Relaxed structures: CuAu(101) on C-ended WC(0001) (tungsten carbide structure)

The metal film is strained to fit the substrate, and the learned potential PET-MAD placed it. DFT then relaxed the substrate's upper half and the film's two nearest planes, with the rest of the film rigid.

The strained film alone (28 Au and 28 Cu atoms), relaxed in r2SCAN+rVV10:
56
Lattice="0 5.0345 0 -17.4401 0 0 0 0 26.5159" pbc="T T F"
Cu -13.939 0.223 14.131
Au -8.909 0.565 14.144
Au -16.401 1.332 14.135
Au -6.473 2.078 14.126
Cu -1.453 2.393 14.15
Au -13.909 2.743 14.139
Cu -8.994 3.086 14.139
Au -3.937 3.465 14.147
Cu -16.413 3.855 14.14
Au -11.439 4.211 14.135
Cu -6.398 4.599 14.143
Au -1.46 4.911 14.132
Cu -3.989 0.954 14.157
Cu -11.394 1.699 14.153
Au -5.137 0.165 16.398
Cu -0.183 0.541 16.373
Au -12.623 0.9 16.377
Cu -7.641 1.27 16.382
Au -2.66 1.625 16.369
Cu -15.125 1.984 16.378
Au -10.129 2.329 16.404
Cu -5.175 2.688 16.372
Au -0.158 3.051 16.392
Cu -12.632 3.422 16.376
Au -7.647 3.784 16.361
Cu -2.658 4.146 16.386
Au -15.113 4.497 16.381
Cu -10.149 4.853 16.376
Au -8.724 0.267 18.614
Cu -3.741 0.627 18.613
Au -16.198 0.987 18.614
Cu -11.215 1.346 18.613
Au -6.233 1.706 18.614
Cu -1.25 2.065 18.613
Au -13.707 2.425 18.614
Cu -8.724 2.785 18.613
Au -3.741 3.144 18.614
Cu -16.198 3.504 18.613
Au -11.216 3.864 18.614
Cu -6.233 4.223 18.613
Au -1.25 4.583 18.614
Cu -13.707 4.942 18.613
Au -12.196 0.244 20.83
Cu -7.213 0.603 20.829
Au -2.23 0.963 20.83
Cu -14.687 1.323 20.829
Au -9.704 1.682 20.83
Cu -4.721 2.042 20.829
Au -17.179 2.401 20.83
Cu -12.196 2.761 20.829
Au -7.213 3.121 20.83
Cu -2.23 3.48 20.829
Au -14.687 3.84 20.83
Cu -9.704 4.199 20.829
Au -4.721 4.559 20.83
Cu -17.179 4.919 20.829

The substrate's slab alone (36 C and 36 W atoms), relaxed in r2SCAN+rVV10:
72
Lattice="0 5.0345 0 -17.4401 0 0 0 0 26.5159" pbc="T T F"
W -15.987 2.517 5.5
W -13.08 2.517 5.5
W -10.174 2.517 5.5
W -7.267 2.517 5.5
W -4.36 2.517 5.5
W -1.454 2.517 5.5
W -14.534 5.034 5.5
W -11.627 5.034 5.5
W -8.72 5.034 5.5
W -5.814 5.034 5.5
W -2.907 5.034 5.5
W 0 5.034 5.5
C -14.534 1.678 6.859
C -11.627 1.678 6.859
C -8.72 1.678 6.859
C -5.814 1.678 6.859
C -2.907 1.678 6.859
C 0 1.678 6.859
C -15.987 4.195 6.859
C -13.08 4.195 6.859
C -10.174 4.195 6.859
C -7.267 4.195 6.859
C -4.36 4.195 6.859
C -1.454 4.195 6.859
W -14.533 0 8.296
W -11.627 0 8.296
W -8.72 0 8.296
W -5.813 0 8.296
W -2.907 0 8.296
W 0 0 8.296
W -15.987 2.517 8.296
W -13.08 2.517 8.296
W -10.173 2.517 8.296
W -7.267 2.517 8.296
W -4.36 2.517 8.296
W -1.453 2.517 8.296
C -14.533 1.677 9.665
C -11.627 1.677 9.665
C -8.72 1.677 9.665
C -5.814 1.677 9.665
C -2.907 1.677 9.665
C 0 1.677 9.665
C -15.987 4.195 9.665
C -13.08 4.195 9.665
C -10.173 4.195 9.665
C -7.267 4.195 9.665
C -4.36 4.195 9.665
C -1.454 4.195 9.665
W -14.534 0 11.188
W -11.627 0 11.188
W -8.72 0 11.188
W -5.814 0 11.188
W -2.907 0 11.188
W 0 0 11.188
W -15.987 2.518 11.188
W -13.08 2.518 11.188
W -10.174 2.518 11.188
W -7.267 2.518 11.188
W -4.36 2.518 11.188
W -1.454 2.518 11.188
C -14.534 1.68 12.275
C -11.628 1.68 12.275
C -8.721 1.68 12.275
C -5.814 1.68 12.275
C -2.908 1.68 12.275
C -0.001 1.68 12.275
C -15.988 4.197 12.275
C -13.081 4.197 12.275
C -10.174 4.197 12.275
C -7.268 4.197 12.275
C -4.361 4.197 12.275
C -1.454 4.197 12.275

The strained film alone (28 Au and 28 Cu atoms), relaxed in r2SCAN+rVV10:
56
Lattice="0 5.0345 0 -17.4401 0 0 0 0 26.5159" pbc="T T F"
Au -7.785 0.124 14.484
Au -15.259 0.843 14.484
Au -5.293 1.562 14.484
Au -12.768 2.282 14.484
Au -2.802 3.001 14.484
Au -10.276 3.72 14.484
Au -0.31 4.439 14.484
Cu -2.814 0.489 14.551
Cu -10.289 1.208 14.551
Cu -0.323 1.927 14.551
Cu -7.797 2.647 14.551
Cu -15.271 3.366 14.551
Cu -5.306 4.085 14.551
Cu -12.78 4.804 14.551
Cu -6.456 0.703 16.727
Cu -13.931 1.422 16.727
Cu -3.965 2.142 16.727
Cu -11.439 2.861 16.727
Cu -1.474 3.58 16.727
Cu -8.948 4.299 16.727
Cu -16.422 5.019 16.727
Au -11.443 0.344 16.781
Au -1.477 1.063 16.781
Au -8.951 1.783 16.781
Au -16.426 2.502 16.781
Au -6.46 3.221 16.781
Au -13.934 3.94 16.781
Au -3.968 4.66 16.781
Cu -2.663 0.259 18.989
Au -15.12 0.619 18.989
Cu -10.137 0.978 18.989
Au -5.154 1.338 18.989
Cu -0.171 1.697 18.989
Au -12.629 2.057 18.989
Cu -7.646 2.417 18.989
Au -2.663 2.776 18.989
Cu -15.12 3.136 18.989
Au -10.137 3.495 18.989
Cu -5.154 3.855 18.989
Au -0.171 4.215 18.989
Cu -12.629 4.574 18.989
Au -7.646 4.934 18.989
Cu -6.134 0.235 21.205
Au -1.152 0.595 21.205
Cu -13.609 0.955 21.205
Au -8.626 1.314 21.205
Cu -3.643 1.674 21.205
Au -16.1 2.033 21.205
Cu -11.117 2.393 21.205
Au -6.135 2.753 21.205
Cu -1.152 3.112 21.205
Au -13.609 3.472 21.205
Cu -8.626 3.832 21.205
Au -3.643 4.191 21.205
Cu -16.1 4.551 21.205
Au -11.117 4.91 21.205
